Relaxed crystal structures

KCoH3 (P63/mmc), relaxed in r2SCAN:
{"group": "P6_3/mmc", "cell": {"a": 5.58, "c": 4.57}, "sites": [["K", "2c", "1/3", "2/3", 0.25], ["Co", "2a", 0, 0, 0], ["H", "6h", 0.8726, 0.7452, 0.25]]}

Y2Co17 (P63/mmc), relaxed in r2SCAN:
{"group": "P6_3/mmc", "cell": {"a": 8.261, "c": 8.068}, "sites": [["Y", "2b", 0, 0, 0.25], ["Y", "2d", "1/3", "2/3", 0.75], ["Co", "4f", "1/3", "2/3", 0.1086], ["Co", "6g", 0.5, 0, 0], ["Co", "12j", 0.3305, 0.9556, 0.25], ["Co", "12k", 0.166, 0.332, 0.9848]]}

FeCo3 (P63/mmc), relaxed in r2SCAN:
{"group": "P6_3/mmc", "cell": {"a": 4.942, "c": 4.173}, "sites": [["Fe", "2c", "1/3", "2/3", 0.25], ["Co", "6h", 0.8339, 0.6678, 0.25]]}

Co (P63/mmc), relaxed in r2SCAN:
{"group": "P6_3/mmc", "cell": {"a": 2.471, "c": 4.018}, "sites": [["Co", "2c", "1/3", "2/3", 0.25]]}

Co3Rh (P63/mmc), relaxed in r2SCAN:
{"group": "P6_3/mmc", "cell": {"a": 5.131, "c": 4.087}, "sites": [["Rh", "2c", "1/3", "2/3", 0.25], ["Co", "6h", 0.8391, 0.6782, 0.25]]}

Co3Pd (P63/mmc), relaxed in r2SCAN:
{"group": "P6_3/mmc", "cell": {"a": 5.175, "c": 4.107}, "sites": [["Pd", "2c", "1/3", "2/3", 0.25], ["Co", "6h", 0.8434, 0.6868, 0.25]]}

CoPt (P63/mmc), relaxed in r2SCAN:
{"group": "P6_3/mmc", "cell": {"a": 2.69, "c": 8.571}, "sites": [["Pt", "2a", 0, 0, 0], ["Co", "2c", "1/3", "2/3", 0.25]]}

Co3Ni (P63/mmc), relaxed in r2SCAN:
{"group": "P6_3/mmc", "cell": {"a": 4.948, "c": 3.999}, "sites": [["Ni", "2c", "1/3", "2/3", 0.25], ["Co", "6h", 0.835, 0.67, 0.25]]}

Co3Zn (P63/mmc), relaxed in r2SCAN:
{"group": "P6_3/mmc", "cell": {"a": 5.049, "c": 4.124}, "sites": [["Zn", "2c", "1/3", "2/3", 0.25], ["Co", "6h", 0.8363, 0.6726, 0.25]]}

Co3Pt (P63/mmc), relaxed in r2SCAN:
{"group": "P6_3/mmc", "cell": {"a": 5.176, "c": 8.319}, "sites": [["Pt", "2a", 0, 0, 0], ["Pt", "2c", "1/3", "2/3", 0.25], ["Co", "6g", 0.5, 0, 0], ["Co", "6h", 0.824, 0.648, 0.25]]}

Co3Pt (R-3m), relaxed in r2SCAN:
{"group": "R-3m", "cell": {"a": 5.181, "c": 18.603}, "sites": [["Pt", "3a", 0, 0, 0], ["Pt", "6c", 0, 0, 0.2205], ["Co", "9e", 0.5, 0, 0], ["Co", "18h", 0.4903, 0.5097, 0.2221]]}

Co3Pt (Pmmn), relaxed in r2SCAN:
{"group": "Pmmn", "origin": 1, "cell": {"a": 5.183, "b": 4.118, "c": 4.495}, "sites": [["Pt", "2a", 0, 0, 0.6605], ["Co", "2b", 0, 0.5, 0.3097], ["Co", "4f", 0.2475, 0, 0.1574]]}

Co3Ni (Pmmn), relaxed in r2SCAN:
{"group": "Pmmn", "origin": 1, "cell": {"a": 4.965, "b": 3.998, "c": 4.272}, "sites": [["Ni", "2a", 0, 0, 0.6688], ["Co", "2b", 0, 0.5, 0.3301], ["Co", "4f", 0.248, 0, 0.1668]]}

Co3Ni (P63/mmc), relaxed in r2SCAN:
{"group": "P6_3/mmc", "cell": {"a": 4.944, "c": 8.043}, "sites": [["Ni", "2a", 0, 0, 0], ["Ni", "2c", "1/3", "2/3", 0.25], ["Co", "6g", 0.5, 0, 0], ["Co", "6h", 0.8326, 0.6652, 0.25]]}
